Relaxed structures from a DFT study of the reaction InCH3(g) → InCH3* (adsorption of a growth species) on clean GaN(000-1)-2×2 with Ga adatoms

They can include metastable forms and reference structures, such as a clean host or a free molecule. Learned potentials proposed many of the starting structures, and made any amorphous part.

A slab (CGa51H21InN51), relaxed in r2SCAN+rVV10 with the first 45 atoms held:
125
Lattice="11.0051 0 0 -5.5026 9.5307 0 0 0 27.5" pbc="T T F"
H 0.884 0.057 6
H 2.359 0.795 6
H 7.762 2.325 6
H 6.386 3.234 6
H 7.861 3.972 6
H 2.26 5.502 6
H 0.884 6.411 6
H 2.359 7.149 6
H -3.243 8.679 6
N 1.834 0 6.337
N 7.337 3.177 6.337
N 1.834 6.354 6.337
H 7.337 0 6.707
H -0.917 1.588 6.707
H 4.586 1.588 6.707
H 1.834 3.177 6.707
H -0.917 4.765 6.707
H 4.585 4.765 6.707
H -3.668 6.354 6.707
H -0.917 7.942 6.707
H 4.585 7.942 6.707
Ga 1.834 0 8.277
Ga 7.337 0 8.277
Ga -0.917 1.588 8.277
Ga 4.586 1.588 8.277
Ga 1.834 3.177 8.277
Ga 7.337 3.177 8.277
Ga -0.917 4.765 8.277
Ga 4.585 4.765 8.277
Ga -3.668 6.354 8.277
Ga 1.834 6.354 8.277
Ga -0.917 7.942 8.277
Ga 4.585 7.942 8.277
N 3.668 0 8.915
N 9.171 0 8.915
N 0.917 1.588 8.915
N 6.42 1.588 8.915
N -1.834 3.177 8.915
N 3.668 3.177 8.915
N 0.917 4.765 8.915
N 6.42 4.765 8.915
N -1.834 6.354 8.915
N 3.668 6.354 8.915
N -4.585 7.942 8.915
N 0.917 7.942 8.915
Ga 0.917 1.579 10.853
Ga 6.428 1.585 10.861
Ga 3.665 3.185 10.852
Ga 9.168 3.168 10.862
Ga 0.924 4.775 10.868
Ga 6.423 4.764 10.854
Ga -1.833 6.366 10.853
Ga 3.663 6.352 10.865
Ga -4.584 7.947 10.871
Ga 0.92 7.94 10.862
Ga -1.839 9.523 10.863
Ga 3.664 9.527 10.861
N 1.836 0.007 11.53
N -0.908 1.582 11.512
N 4.586 1.586 11.463
N 1.822 3.165 11.494
N 7.331 3.178 11.51
N -0.922 4.766 11.459
N 4.599 4.771 11.512
N 7.334 6.35 11.502
N 1.836 6.368 11.532
N 4.583 7.935 11.496
N -0.903 7.951 11.533
N 1.825 9.522 11.53
Ga 4.58 1.594 13.378
Ga 1.795 3.152 13.436
Ga -0.921 4.771 13.382
Ga -3.666 6.349 13.446
Ga 4.569 7.91 13.435
Ga 1.826 0.02 13.485
Ga -0.898 1.57 13.463
Ga 7.334 3.187 13.452
Ga 4.613 4.785 13.463
Ga 1.845 6.374 13.496
Ga -0.878 7.96 13.494
Ga 1.813 9.5 13.489
N -1.829 3.173 14.023
N 3.656 3.179 13.973
N 0.906 4.768 13.996
N -1.825 6.367 14.027
N 6.417 7.941 14.041
N 3.66 9.517 14.046
N 3.682 0.031 14.094
N 6.397 1.591 14.055
N 3.673 6.33 14.133
N 0.908 1.577 14.237
N 6.454 4.768 14.194
N 0.924 7.935 14.292
Ga 3.605 3.197 15.857
Ga -1.76 3.277 15.943
Ga 0.814 4.766 15.912
Ga -1.753 6.27 15.945
Ga 3.719 0.154 16.021
Ga 6.295 1.61 15.965
Ga 6.277 7.932 15.96
Ga 3.707 9.383 15.964
Ga 3.707 6.339 16.145
Ga 6.49 4.777 16.212
Ga 0.902 1.6 16.312
Ga 0.936 7.892 16.395
N -0.91 4.772 16.621
N 7.363 0.108 16.743
N 9.964 1.567 16.701
N 4.541 1.736 16.714
N 7.406 3.066 16.724
N 1.829 3.274 16.652
N 4.623 4.666 16.698
N -3.591 6.462 16.693
N 4.569 7.907 16.671
N -1.032 7.982 16.747
N -3.618 9.434 16.734
N 1.861 6.179 16.81
Ga 8.28 1.579 17.654
Ga -2.766 7.93 17.656
Ga 2.293 4.635 18.112
In 4.631 3.286 18.456
H 6.3 1.667 19.773
H 6.932 3.345 19.862
C 6.051 2.712 19.973
H 5.652 2.802 20.981

A slab (CGa51H21InN51), relaxed in r2SCAN+rVV10 with the first 45 atoms held:
125
Lattice="11.0051 0 0 -5.5026 9.5307 0 0 0 27.5" pbc="T T F"
H 0.884 0.057 6
H 2.359 0.795 6
H 7.762 2.325 6
H 6.386 3.234 6
H 7.861 3.972 6
H 2.26 5.502 6
H 0.884 6.411 6
H 2.359 7.149 6
H -3.243 8.679 6
N 1.834 0 6.337
N 7.337 3.177 6.337
N 1.834 6.354 6.337
H 7.337 0 6.707
H -0.917 1.588 6.707
H 4.586 1.588 6.707
H 1.834 3.177 6.707
H -0.917 4.765 6.707
H 4.585 4.765 6.707
H -3.668 6.354 6.707
H -0.917 7.942 6.707
H 4.585 7.942 6.707
Ga 1.834 0 8.277
Ga 7.337 0 8.277
Ga -0.917 1.588 8.277
Ga 4.586 1.588 8.277
Ga 1.834 3.177 8.277
Ga 7.337 3.177 8.277
Ga -0.917 4.765 8.277
Ga 4.585 4.765 8.277
Ga -3.668 6.354 8.277
Ga 1.834 6.354 8.277
Ga -0.917 7.942 8.277
Ga 4.585 7.942 8.277
N 3.668 0 8.915
N 9.171 0 8.915
N 0.917 1.588 8.915
N 6.42 1.588 8.915
N -1.834 3.177 8.915
N 3.668 3.177 8.915
N 0.917 4.765 8.915
N 6.42 4.765 8.915
N -1.834 6.354 8.915
N 3.668 6.354 8.915
N -4.585 7.942 8.915
N 0.917 7.942 8.915
Ga 3.663 0.001 10.87
Ga 9.165 0.008 10.852
Ga 0.925 1.584 10.852
Ga 6.424 1.592 10.864
Ga 3.674 3.179 10.861
Ga 9.159 3.176 10.867
Ga 0.926 4.763 10.861
Ga 6.42 4.761 10.861
Ga 3.668 6.345 10.86
Ga -1.845 6.359 10.852
Ga -4.576 7.943 10.862
Ga 0.917 7.939 10.853
N 1.828 0.002 11.53
N -0.901 1.594 11.493
N 4.593 1.587 11.496
N 1.835 3.166 11.511
N 7.324 3.183 11.532
N -0.915 4.77 11.459
N 4.598 4.769 11.53
N 7.322 6.346 11.533
N 1.836 6.359 11.509
N -0.912 7.942 11.502
N 4.587 7.94 11.463
N 1.822 9.522 11.512
Ga -0.876 1.61 13.436
Ga 4.622 1.586 13.435
Ga -0.92 4.772 13.381
Ga -0.915 7.937 13.445
Ga 4.584 7.95 13.377
Ga 1.821 0.017 13.485
Ga 1.84 3.151 13.463
Ga 7.314 3.178 13.496
Ga 4.623 4.769 13.487
Ga 7.302 6.33 13.493
Ga 1.827 6.361 13.451
Ga 1.803 9.517 13.462
N 3.671 0.001 14.041
N 9.176 0.011 13.972
N -1.831 3.189 13.997
N 3.684 3.177 14.046
N 0.918 4.759 14.023
N -1.85 6.352 14.027
N 6.438 1.572 14.134
N 3.678 6.374 14.055
N 6.385 7.946 14.095
N 0.931 1.59 14.236
N 0.897 7.914 14.194
N 6.423 4.756 14.292
Ga 9.186 0.066 15.856
Ga -1.782 3.266 15.913
Ga 0.793 4.751 15.943
Ga -1.802 6.241 15.945
Ga 3.748 0.118 15.96
Ga 3.777 3.068 15.963
Ga 3.712 6.472 15.963
Ga 6.261 7.976 16.021
Ga 6.413 1.549 16.143
Ga 0.87 7.886 16.209
Ga 0.914 1.607 16.311
Ga 6.454 4.724 16.393
N -0.927 4.762 16.622
N 4.624 1.585 16.671
N 10.007 1.641 16.653
N 1.915 3.273 16.7
N 4.479 4.797 16.741
N 1.896 6.239 16.724
N -3.645 6.473 16.747
N -1.049 7.93 16.691
N 4.478 8.055 16.714
N -3.609 9.438 16.734
N 1.901 9.447 16.696
N 7.474 3.067 16.81
Ga 2.747 4.737 17.651
Ga -2.733 7.949 17.656
Ga 8.594 1.921 18.116
In 3.087 8.744 18.448
H 3.637 6.51 19.818
H 1.87 6.814 19.882
C 2.86 7.258 19.991
H 2.973 7.674 20.99

A slab (CGa51H21InN51), relaxed in r2SCAN+rVV10 with the first 45 atoms held:
125
Lattice="11.0051 0 0 -5.5026 9.5307 0 0 0 27.5" pbc="T T F"
H 0.884 0.057 6
H 2.359 0.795 6
H 7.762 2.325 6
H 6.386 3.234 6
H 7.861 3.972 6
H 2.26 5.502 6
H 0.884 6.411 6
H 2.359 7.149 6
H -3.243 8.679 6
N 1.834 0 6.337
N 7.337 3.177 6.337
N 1.834 6.354 6.337
H 7.337 0 6.707
H -0.917 1.588 6.707
H 4.586 1.588 6.707
H 1.834 3.177 6.707
H -0.917 4.765 6.707
H 4.585 4.765 6.707
H -3.668 6.354 6.707
H -0.917 7.942 6.707
H 4.585 7.942 6.707
Ga 1.834 0 8.277
Ga 7.337 0 8.277
Ga -0.917 1.588 8.277
Ga 4.586 1.588 8.277
Ga 1.834 3.177 8.277
Ga 7.337 3.177 8.277
Ga -0.917 4.765 8.277
Ga 4.585 4.765 8.277
Ga -3.668 6.354 8.277
Ga 1.834 6.354 8.277
Ga -0.917 7.942 8.277
Ga 4.585 7.942 8.277
N 3.668 0 8.915
N 9.171 0 8.915
N 0.917 1.588 8.915
N 6.42 1.588 8.915
N -1.834 3.177 8.915
N 3.668 3.177 8.915
N 0.917 4.765 8.915
N 6.42 4.765 8.915
N -1.834 6.354 8.915
N 3.668 6.354 8.915
N -4.585 7.942 8.915
N 0.917 7.942 8.915
Ga -1.834 6.362 10.849
Ga 3.661 0.003 10.873
Ga 9.169 0.007 10.85
Ga 0.92 1.586 10.861
Ga 6.421 1.587 10.87
Ga 3.666 3.178 10.852
Ga 9.169 3.163 10.864
Ga 0.924 4.76 10.867
Ga 6.423 4.762 10.853
Ga 3.662 6.344 10.864
Ga 0.917 7.946 10.852
Ga -4.577 7.95 10.86
N 1.826 0.008 11.536
N -0.903 1.58 11.533
N 4.583 1.593 11.496
N 1.835 3.162 11.527
N 7.335 3.18 11.508
N -0.922 4.762 11.46
N 4.599 4.76 11.512
N 1.823 6.365 11.499
N 7.33 6.352 11.504
N -0.908 7.949 11.512
N 4.586 7.942 11.463
N 1.835 9.523 11.525
Ga 4.569 1.621 13.435
Ga -0.921 4.759 13.381
Ga 7.334 6.343 13.446
Ga 1.795 6.378 13.441
Ga 4.58 7.937 13.378
Ga 1.813 0.03 13.493
Ga -0.878 1.57 13.494
Ga 1.845 3.157 13.491
Ga 7.34 3.181 13.451
Ga 4.613 4.745 13.463
Ga -0.898 7.96 13.463
Ga 1.826 9.51 13.48
N 3.661 0.013 14.048
N 6.418 1.588 14.042
N -1.824 3.164 14.029
N 0.905 4.761 13.997
N -1.83 6.358 14.022
N 3.656 6.352 13.974
N 3.673 3.201 14.133
N 6.397 7.939 14.055
N 3.682 9.499 14.094
N 6.454 4.763 14.194
N 0.908 7.954 14.237
N 0.924 1.596 14.293
Ga -1.752 3.261 15.946
Ga 0.814 4.764 15.914
Ga -1.76 6.253 15.941
Ga 3.604 6.334 15.857
Ga 3.708 0.148 15.965
Ga 6.278 1.597 15.96
Ga 6.295 7.919 15.964
Ga 3.719 9.376 16.021
Ga 3.706 3.191 16.142
Ga 6.491 4.753 16.21
Ga 0.903 7.93 16.312
Ga 0.935 1.638 16.394
N -0.91 4.759 16.623
N 7.387 0.097 16.734
N 9.973 1.548 16.747
N 4.569 1.624 16.671
N 7.414 3.068 16.692
N 4.624 4.864 16.697
N 1.83 6.256 16.654
N -3.6 6.463 16.725
N 4.542 7.793 16.716
N -1.041 7.963 16.701
N -3.643 9.422 16.742
N 1.862 3.35 16.811
Ga 8.239 1.6 17.656
Ga -2.724 7.951 17.653
Ga 2.294 4.891 18.116
In 4.638 6.243 18.45
H 6.314 7.839 19.793
H 6.918 6.152 19.888
C 6.045 6.798 19.986
H 5.628 6.712 20.987

A slab (CGa51H21InN51), relaxed in r2SCAN+rVV10 with the first 45 atoms held:
125
Lattice="11.0051 0 0 -5.5026 9.5307 0 0 0 27.5" pbc="T T F"
H 0.884 0.057 6
H 2.359 0.795 6
H 7.762 2.325 6
H 6.386 3.234 6
H 7.861 3.972 6
H 2.26 5.502 6
H 0.884 6.411 6
H 2.359 7.149 6
H -3.243 8.679 6
N 1.834 0 6.337
N 7.337 3.177 6.337
N 1.834 6.354 6.337
H 7.337 0 6.707
H -0.917 1.588 6.707
H 4.586 1.588 6.707
H 1.834 3.177 6.707
H -0.917 4.765 6.707
H 4.585 4.765 6.707
H -3.668 6.354 6.707
H -0.917 7.942 6.707
H 4.585 7.942 6.707
Ga 1.834 0 8.277
Ga 7.337 0 8.277
Ga -0.917 1.588 8.277
Ga 4.586 1.588 8.277
Ga 1.834 3.177 8.277
Ga 7.337 3.177 8.277
Ga -0.917 4.765 8.277
Ga 4.585 4.765 8.277
Ga -3.668 6.354 8.277
Ga 1.834 6.354 8.277
Ga -0.917 7.942 8.277
Ga 4.585 7.942 8.277
N 3.668 0 8.915
N 9.171 0 8.915
N 0.917 1.588 8.915
N 6.42 1.588 8.915
N -1.834 3.177 8.915
N 3.668 3.177 8.915
N 0.917 4.765 8.915
N 6.42 4.765 8.915
N -1.834 6.354 8.915
N 3.668 6.354 8.915
N -4.585 7.942 8.915
N 0.917 7.942 8.915
Ga 3.668 3.185 10.849
Ga 9.168 0.001 10.852
Ga 0.921 1.585 10.853
Ga 6.426 1.583 10.867
Ga 9.164 3.167 10.864
Ga 0.925 4.773 10.86
Ga 6.42 4.769 10.852
Ga -1.836 6.36 10.85
Ga 3.661 6.357 10.874
Ga -4.584 7.941 10.87
Ga 0.921 7.94 10.862
Ga -1.836 9.517 10.864
N 1.833 0.003 11.508
N -0.904 1.583 11.512
N 4.581 1.585 11.46
N 1.828 3.175 11.504
N 7.325 3.188 11.499
N -0.916 4.765 11.463
N 4.595 4.772 11.512
N 7.338 6.347 11.524
N 1.826 6.362 11.536
N -0.903 7.934 11.533
N 4.583 7.947 11.496
N 1.835 9.516 11.527
Ga 4.582 1.582 13.382
Ga 1.832 3.166 13.446
Ga 7.297 3.201 13.441
Ga -0.923 4.759 13.377
Ga 4.569 7.975 13.435
Ga 1.837 0.004 13.45
Ga -0.889 1.568 13.463
Ga 4.605 4.783 13.463
Ga 7.329 6.334 13.48
Ga 1.813 6.384 13.492
Ga -0.879 7.924 13.493
Ga 1.845 9.511 13.491
N 6.408 1.584 13.997
N 3.673 3.181 14.022
N 9.159 3.175 13.974
N 3.661 6.367 14.047
N 6.418 7.942 14.041
N -1.824 9.517 14.029
N 9.175 0.024 14.133
N 0.895 4.762 14.054
N -1.82 6.322 14.093
N 0.952 1.586 14.194
N 6.411 4.777 14.236
N 0.923 7.95 14.291
Ga 3.751 0.083 15.946
Ga 6.318 1.587 15.915
Ga 3.743 3.076 15.942
Ga 9.105 3.156 15.857
Ga 0.794 4.743 15.963
Ga -1.784 6.2 16.02
Ga 3.709 6.502 15.964
Ga 6.278 7.951 15.96
Ga 9.207 0.014 16.144
Ga 0.99 1.575 16.208
Ga 6.405 4.753 16.311
Ga 0.936 7.993 16.392
N 4.593 1.582 16.623
N -0.877 1.689 16.696
N 7.332 3.08 16.654
N 1.902 3.287 16.725
N -0.96 4.616 16.713
N 4.462 4.787 16.7
N 1.86 6.245 16.74
N -3.617 6.45 16.734
N -1.031 7.901 16.747
N 4.57 7.978 16.671
N -3.591 9.422 16.691
N 7.364 0.172 16.81
Ga 2.778 4.776 17.652
Ga -2.766 7.954 17.656
Ga 7.793 1.72 18.123
In -0.857 3.071 18.444
H 1.403 2.985 19.912
H 0.775 4.664 19.853
C 0.518 3.614 20.011
H 0.085 3.493 21.001
